Relaxed structures from a DFT study of Cl at the Σ11 (113)[1-10] symmetric tilt grain boundary in fcc Rh

They can include metastable forms and reference structures, such as a clean host or a free molecule. Learned potentials proposed many of the starting structures, and made any amorphous part.

A slab (ClRh168), relaxed in r2SCAN with the first 21 atoms held:
169
Lattice="9.4061 4.4566 0 0 8.9132 0 0 0 39.15" pbc="T T F"
Rh 1.341 5.662 18.885
Rh 4.028 5.662 18.885
Rh 6.716 5.662 18.885
Rh 9.403 5.662 18.885
Rh 2.685 10.119 18.885
Rh 5.372 10.119 18.885
Rh 8.059 10.119 18.885
Rh 1.341 3.236 20.149
Rh 4.028 3.236 20.149
Rh 6.716 3.236 20.149
Rh 2.685 7.693 20.149
Rh 5.372 7.693 20.149
Rh 8.059 7.693 20.149
Rh 9.403 12.149 20.149
Rh 1.341 5.663 21.413
Rh 4.028 5.664 21.413
Rh 6.716 5.664 21.413
Rh 9.403 5.664 21.413
Rh 2.685 10.12 21.413
Rh 5.372 10.12 21.413
Rh 8.059 10.12 21.413
Cl 2.683 5.686 4.514
Rh 1.307 5.688 6.419
Rh 4.06 5.687 6.419
Rh 6.726 5.695 6.473
Rh 9.399 5.696 6.474
Rh 2.684 10.164 6.47
Rh 5.373 10.153 6.474
Rh 8.047 10.151 6.473
Rh 6.715 3.251 7.447
Rh 8.06 7.708 7.448
Rh 1.334 3.25 7.464
Rh 4.034 3.25 7.465
Rh 2.685 7.724 7.471
Rh 5.376 7.707 7.455
Rh 9.4 12.165 7.455
Rh 1.342 0.794 8.641
Rh 8.053 5.244 8.643
Rh 0.008 5.252 8.622
Rh 2.684 5.251 8.635
Rh 5.36 5.252 8.624
Rh 4.026 9.707 8.642
Rh 6.721 9.701 8.644
Rh 2.684 2.836 9.781
Rh 5.377 2.839 9.78
Rh 1.338 7.29 9.775
Rh 4.029 7.29 9.776
Rh 6.715 7.285 9.782
Rh 9.397 7.296 9.78
Rh 8.059 11.741 9.782
Rh 1.338 4.867 10.905
Rh 4.031 4.867 10.905
Rh 6.727 4.86 10.931
Rh 9.405 4.864 10.913
Rh 2.684 9.321 10.913
Rh 5.37 9.32 10.913
Rh 8.048 9.317 10.931
Rh 1.34 2.434 12.051
Rh 4.027 2.434 12.052
Rh 2.683 6.889 12.05
Rh 5.372 6.888 12.053
Rh 8.06 6.888 12.053
Rh 6.712 11.345 12.053
Rh 9.401 11.345 12.053
Rh 0 4.458 13.216
Rh 2.683 4.457 13.213
Rh 5.366 4.458 13.215
Rh 8.058 4.456 13.218
Rh 1.341 8.915 13.218
Rh 4.025 8.915 13.218
Rh 6.714 8.913 13.219
Rh 2.683 2.026 14.352
Rh 1.34 6.482 14.351
Rh 4.025 6.482 14.351
Rh 6.713 6.48 14.354
Rh 9.402 6.483 14.353
Rh 5.37 10.94 14.353
Rh 8.059 10.937 14.354
Rh 1.34 4.048 15.504
Rh 4.027 4.048 15.504
Rh 6.715 4.047 15.506
Rh 2.683 8.505 15.503
Rh 5.373 8.505 15.5
Rh 8.059 8.503 15.507
Rh 9.4 12.962 15.501
Rh 1.34 1.623 16.642
Rh 2.684 6.08 16.643
Rh 5.371 6.08 16.642
Rh 8.058 6.079 16.643
Rh 4.028 10.536 16.641
Rh 6.715 10.536 16.643
Rh 9.402 10.537 16.642
Rh 2.684 3.643 17.822
Rh 5.371 3.644 17.822
Rh 1.341 8.101 17.822
Rh 4.027 8.1 17.822
Rh 6.714 8.1 17.821
Rh 9.403 8.1 17.822
Rh 8.059 12.557 17.821
Rh 2.683 3.645 22.473
Rh 5.371 3.645 22.473
Rh 1.34 8.102 22.473
Rh 4.026 8.102 22.473
Rh 6.714 8.102 22.473
Rh 9.402 8.102 22.473
Rh 8.059 12.559 22.473
Rh 1.34 1.626 23.655
Rh 2.684 6.082 23.655
Rh 5.371 6.083 23.655
Rh 8.059 6.082 23.655
Rh 4.028 10.539 23.656
Rh 6.715 10.539 23.655
Rh 9.402 10.539 23.655
Rh 1.34 4.052 24.797
Rh 4.027 4.052 24.797
Rh 6.715 4.052 24.797
Rh 2.683 8.509 24.797
Rh 5.371 8.509 24.798
Rh 8.058 8.509 24.797
Rh 9.402 12.966 24.797
Rh 2.683 2.028 25.935
Rh 1.339 6.485 25.935
Rh 4.027 6.485 25.935
Rh 6.714 6.485 25.935
Rh 9.402 6.485 25.935
Rh 5.37 10.941 25.935
Rh 8.058 10.941 25.935
Rh 2.683 4.46 27.096
Rh 5.371 4.46 27.096
Rh 8.058 4.46 27.096
Rh 1.34 8.917 27.096
Rh 4.027 8.917 27.096
Rh 6.715 8.917 27.096
Rh 9.402 8.917 27.096
Rh 1.34 2.435 28.24
Rh 4.028 2.435 28.24
Rh 2.684 6.892 28.24
Rh 5.372 6.892 28.24
Rh 8.059 6.892 28.24
Rh 6.715 11.349 28.24
Rh 9.403 11.349 28.24
Rh 1.34 4.863 29.371
Rh 4.028 4.863 29.371
Rh 6.715 4.864 29.371
Rh 9.403 4.864 29.371
Rh 2.684 9.32 29.371
Rh 5.371 9.32 29.371
Rh 8.059 9.32 29.371
Rh 2.684 2.819 30.505
Rh 5.371 2.819 30.505
Rh 1.34 7.275 30.505
Rh 4.028 7.275 30.505
Rh 6.715 7.275 30.505
Rh 9.402 7.275 30.505
Rh 8.059 11.732 30.505
Rh 1.341 0.826 31.709
Rh 2.685 5.282 31.709
Rh 5.372 5.282 31.709
Rh 8.06 5.282 31.709
Rh 4.029 9.739 31.709
Rh 6.716 9.739 31.709
Rh 9.403 9.739 31.709
Rh 1.339 3.272 32.672
Rh 4.027 3.272 32.672
Rh 6.714 3.272 32.672
Rh 2.683 7.729 32.672
Rh 5.371 7.729 32.672
Rh 8.058 7.729 32.672
Rh 9.402 12.185 32.672

A slab (ClRh167), relaxed in r2SCAN with the first 21 atoms held:
168
Lattice="9.4061 4.4566 0 0 8.9132 0 0 0 39.15" pbc="T T F"
Rh 1.341 5.662 18.885
Rh 4.028 5.662 18.885
Rh 6.716 5.662 18.885
Rh 9.403 5.662 18.885
Rh 2.685 10.119 18.885
Rh 5.372 10.119 18.885
Rh 8.059 10.119 18.885
Rh 1.341 3.236 20.149
Rh 4.028 3.236 20.149
Rh 6.716 3.236 20.149
Rh 2.685 7.693 20.149
Rh 5.372 7.693 20.149
Rh 8.059 7.693 20.149
Rh 9.403 12.149 20.149
Rh 1.341 5.663 21.413
Rh 4.028 5.664 21.413
Rh 6.716 5.664 21.413
Rh 9.403 5.664 21.413
Rh 2.685 10.12 21.413
Rh 5.372 10.12 21.413
Rh 8.059 10.12 21.413
Rh 1.339 5.701 6.479
Rh 4.027 5.701 6.479
Rh 6.714 5.701 6.479
Rh 9.402 5.701 6.479
Rh 2.683 10.157 6.479
Rh 5.371 10.157 6.479
Rh 8.058 10.157 6.479
Rh 1.341 3.256 7.441
Rh 4.028 3.256 7.442
Rh 6.716 3.256 7.441
Rh 2.685 7.712 7.442
Rh 5.372 7.712 7.441
Rh 8.06 7.712 7.441
Rh 9.403 12.169 7.441
Rh 1.34 0.791 8.648
Rh 2.684 5.247 8.648
Rh 5.371 5.247 8.648
Rh 8.059 5.247 8.648
Rh 4.028 9.704 8.648
Rh 6.715 9.704 8.648
Rh 9.403 9.704 8.648
Rh 2.684 2.836 9.777
Rh 5.371 2.835 9.777
Rh 1.34 7.292 9.777
Rh 4.027 7.292 9.777
Rh 6.715 7.292 9.777
Rh 9.402 7.292 9.777
Rh 8.059 11.749 9.777
Rh 1.341 4.864 10.913
Rh 4.028 4.864 10.913
Rh 6.716 4.864 10.913
Rh 9.403 4.864 10.913
Rh 2.685 9.321 10.913
Rh 5.372 9.321 10.913
Rh 8.059 9.321 10.913
Rh 1.34 2.433 12.053
Rh 4.027 2.433 12.053
Rh 2.683 6.89 12.053
Rh 5.371 6.89 12.053
Rh 8.058 6.89 12.053
Rh 6.715 11.346 12.053
Rh 9.402 11.346 12.053
Rh 2.683 4.458 13.217
Rh 5.37 4.458 13.218
Rh 8.058 4.458 13.217
Rh 1.339 8.915 13.217
Rh 4.027 8.914 13.217
Rh 6.714 8.914 13.218
Rh 9.402 8.915 13.217
Rh 2.683 2.026 14.352
Rh 1.339 6.482 14.352
Rh 4.027 6.482 14.352
Rh 6.714 6.482 14.352
Rh 9.402 6.482 14.352
Rh 5.37 10.939 14.351
Rh 8.058 10.939 14.352
Rh 1.34 4.048 15.504
Rh 4.027 4.048 15.504
Rh 6.715 4.048 15.505
Rh 2.683 8.505 15.504
Rh 5.371 8.505 15.504
Rh 8.059 8.505 15.504
Rh 9.402 12.961 15.504
Rh 1.34 1.623 16.642
Rh 2.683 6.08 16.642
Rh 5.371 6.079 16.643
Rh 8.059 6.08 16.642
Rh 4.027 10.536 16.642
Rh 6.715 10.536 16.642
Rh 9.403 10.537 16.642
Rh 2.684 3.644 17.821
Rh 5.371 3.643 17.821
Rh 1.34 8.101 17.821
Rh 4.027 8.1 17.821
Rh 6.715 8.1 17.821
Rh 9.402 8.101 17.821
Rh 8.059 12.557 17.821
Rh 2.684 3.645 22.472
Rh 5.37 3.646 22.473
Rh 1.34 8.102 22.471
Rh 4.027 8.102 22.472
Rh 6.715 8.102 22.474
Rh 9.402 8.102 22.472
Rh 8.058 12.559 22.473
Rh 1.34 1.627 23.656
Rh 2.685 6.082 23.655
Rh 5.376 6.083 23.657
Rh 8.056 6.084 23.66
Rh 4.03 10.541 23.661
Rh 6.711 10.54 23.656
Rh 9.401 10.539 23.655
Rh 1.34 4.052 24.797
Rh 4.028 4.054 24.794
Rh 6.716 4.05 24.791
Rh 2.683 8.508 24.795
Rh 5.37 8.507 24.791
Rh 8.058 8.51 24.794
Rh 9.403 12.965 24.795
Rh 0 2.029 25.937
Rh 2.679 2.029 25.937
Rh 1.34 6.483 25.936
Rh 4.023 6.483 25.933
Rh 6.721 6.484 25.944
Rh 5.364 10.941 25.945
Rh 8.062 10.94 25.933
Rh 2.683 4.461 27.096
Rh 5.369 4.461 27.098
Rh 8.062 4.458 27.093
Rh 1.34 8.919 27.098
Rh 4.024 8.915 27.093
Rh 6.716 8.917 27.098
Rh 9.403 8.919 27.096
Rh 1.34 2.442 28.248
Rh 4.027 2.436 28.236
Rh 2.687 6.893 28.24
Rh 5.382 6.888 28.224
Rh 8.06 6.892 28.236
Rh 6.704 11.344 28.225
Rh 9.4 11.35 28.24
Rh 6.72 4.848 29.36
Rh 1.341 4.862 29.383
Rh 4.033 4.862 29.368
Rh 9.405 4.874 29.366
Rh 2.682 9.331 29.366
Rh 5.367 9.304 29.36
Rh 8.054 9.318 29.366
Rh 5.363 2.819 30.506
Rh 1.34 7.268 30.521
Rh 4.004 7.288 30.517
Rh 6.725 7.276 30.508
Rh 8.082 11.744 30.518
Rh 0.035 2.839 30.558
Rh 2.647 2.839 30.558
Rh 1.341 0.817 31.634
Rh 2.695 5.264 31.637
Rh 9.393 9.721 31.638
Rh 5.38 5.288 31.688
Rh 8.072 5.291 31.676
Rh 4.017 9.748 31.675
Rh 6.708 9.744 31.687
Rh 4.076 3.278 32.661
Rh 6.716 3.275 32.665
Rh 2.732 7.715 32.735
Rh 5.369 7.733 32.666
Rh 8.008 7.732 32.662
Rh 9.354 12.171 32.735
Cl 1.34 7.689 34.625

A slab (ClRh168), relaxed in r2SCAN with the first 21 atoms held:
169
Lattice="9.4061 4.4566 0 0 8.9132 0 0 0 39.15" pbc="T T F"
Rh 1.341 5.662 18.885
Rh 4.028 5.662 18.885
Rh 6.716 5.662 18.885
Rh 9.403 5.662 18.885
Rh 2.685 10.119 18.885
Rh 5.372 10.119 18.885
Rh 8.059 10.119 18.885
Rh 1.341 3.236 20.149
Rh 4.028 3.236 20.149
Rh 6.716 3.236 20.149
Rh 2.685 7.693 20.149
Rh 5.372 7.693 20.149
Rh 8.059 7.693 20.149
Rh 9.403 12.149 20.149
Rh 1.341 5.663 21.413
Rh 4.028 5.664 21.413
Rh 6.716 5.664 21.413
Rh 9.403 5.664 21.413
Rh 2.685 10.12 21.413
Rh 5.372 10.12 21.413
Rh 8.059 10.12 21.413
Cl 1.336 3.844 5.026
Rh 1.341 5.765 6.43
Rh 4.05 5.708 6.477
Rh 6.708 5.695 6.482
Rh 9.373 5.665 6.463
Rh 2.715 10.122 6.463
Rh 5.379 10.151 6.482
Rh 8.038 10.164 6.477
Rh 1.341 3.218 7.408
Rh 2.688 7.709 7.447
Rh 9.402 12.166 7.447
Rh 4.052 3.251 7.468
Rh 6.72 3.259 7.45
Rh 5.37 7.716 7.451
Rh 8.037 7.707 7.468
Rh 1.342 0.798 8.634
Rh 2.686 5.251 8.638
Rh 9.402 9.708 8.639
Rh 5.37 5.247 8.652
Rh 8.061 5.253 8.655
Rh 4.028 9.71 8.655
Rh 6.718 9.704 8.652
Rh 0.003 2.841 9.768
Rh 2.678 2.84 9.767
Rh 5.377 2.833 9.788
Rh 1.341 7.293 9.777
Rh 4.024 7.292 9.78
Rh 6.711 7.289 9.789
Rh 8.064 11.748 9.78
Rh -0.001 0.412 10.912
Rh 1.341 4.864 10.91
Rh 4.024 4.863 10.911
Rh 6.717 4.862 10.918
Rh 2.684 9.325 10.912
Rh 5.372 9.318 10.918
Rh 8.065 9.32 10.911
Rh 1.34 2.437 12.049
Rh 4.029 2.433 12.058
Rh 2.683 6.891 12.054
Rh 5.371 6.889 12.052
Rh 8.057 6.89 12.058
Rh 6.716 11.346 12.052
Rh 9.404 11.348 12.054
Rh 2.683 4.458 13.218
Rh 5.368 4.459 13.217
Rh 8.06 4.458 13.217
Rh 1.34 8.916 13.216
Rh 4.026 8.915 13.218
Rh 6.718 8.916 13.217
Rh 9.403 8.915 13.218
Rh 2.683 2.026 14.351
Rh 1.34 6.483 14.352
Rh 4.026 6.483 14.353
Rh 6.714 6.482 14.352
Rh 9.403 6.483 14.351
Rh 5.372 10.939 14.352
Rh 8.059 10.94 14.353
Rh 1.34 4.048 15.505
Rh 4.028 4.049 15.504
Rh 6.715 4.048 15.505
Rh 2.684 8.505 15.505
Rh 5.372 8.505 15.505
Rh 8.059 8.505 15.505
Rh 9.403 12.962 15.505
Rh 1.34 1.623 16.643
Rh 2.684 6.08 16.643
Rh 5.373 6.08 16.641
Rh 8.059 6.08 16.642
Rh 4.028 10.537 16.642
Rh 6.714 10.537 16.641
Rh 9.403 10.537 16.643
Rh 2.684 3.644 17.822
Rh 5.371 3.644 17.822
Rh 1.34 8.1 17.822
Rh 4.028 8.1 17.822
Rh 6.716 8.101 17.822
Rh 9.402 8.1 17.822
Rh 8.059 12.557 17.821
Rh 2.683 3.645 22.473
Rh 5.371 3.645 22.473
Rh 1.339 8.102 22.473
Rh 4.027 8.102 22.473
Rh 6.715 8.102 22.473
Rh 9.402 8.102 22.473
Rh 8.059 12.559 22.473
Rh 1.34 1.626 23.655
Rh 2.683 6.083 23.655
Rh 5.371 6.082 23.655
Rh 8.059 6.082 23.655
Rh 4.027 10.539 23.655
Rh 6.715 10.539 23.655
Rh 9.402 10.539 23.655
Rh 1.34 4.053 24.797
Rh 4.027 4.052 24.797
Rh 6.715 4.052 24.797
Rh 2.684 8.509 24.797
Rh 5.371 8.509 24.797
Rh 8.058 8.509 24.797
Rh 9.402 12.966 24.797
Rh 2.683 2.028 25.935
Rh 1.339 6.485 25.935
Rh 4.027 6.485 25.935
Rh 6.714 6.485 25.935
Rh 9.402 6.485 25.935
Rh 5.37 10.941 25.935
Rh 8.058 10.941 25.935
Rh 2.683 4.46 27.096
Rh 5.371 4.46 27.096
Rh 8.058 4.46 27.096
Rh 1.339 8.917 27.096
Rh 4.027 8.917 27.096
Rh 6.714 8.917 27.096
Rh 9.402 8.917 27.096
Rh 1.34 2.436 28.24
Rh 4.028 2.436 28.24
Rh 2.684 6.892 28.24
Rh 5.372 6.892 28.24
Rh 8.059 6.892 28.24
Rh 6.715 11.349 28.24
Rh 9.403 11.349 28.24
Rh 1.34 4.864 29.371
Rh 4.028 4.864 29.37
Rh 6.715 4.864 29.37
Rh 9.402 4.864 29.371
Rh 2.684 9.32 29.371
Rh 5.371 9.32 29.37
Rh 8.059 9.32 29.37
Rh 2.684 2.819 30.504
Rh 5.371 2.819 30.504
Rh 1.34 7.276 30.504
Rh 4.028 7.276 30.504
Rh 6.715 7.276 30.504
Rh 9.402 7.276 30.504
Rh 8.059 11.732 30.504
Rh 1.341 0.826 31.709
Rh 2.685 5.283 31.709
Rh 5.372 5.283 31.709
Rh 8.06 5.283 31.709
Rh 4.029 9.739 31.709
Rh 6.716 9.739 31.709
Rh 9.403 9.739 31.709
Rh 1.339 3.272 32.672
Rh 4.027 3.272 32.672
Rh 6.714 3.273 32.672
Rh 2.683 7.729 32.672
Rh 5.371 7.729 32.672
Rh 8.058 7.729 32.672
Rh 9.402 12.186 32.672
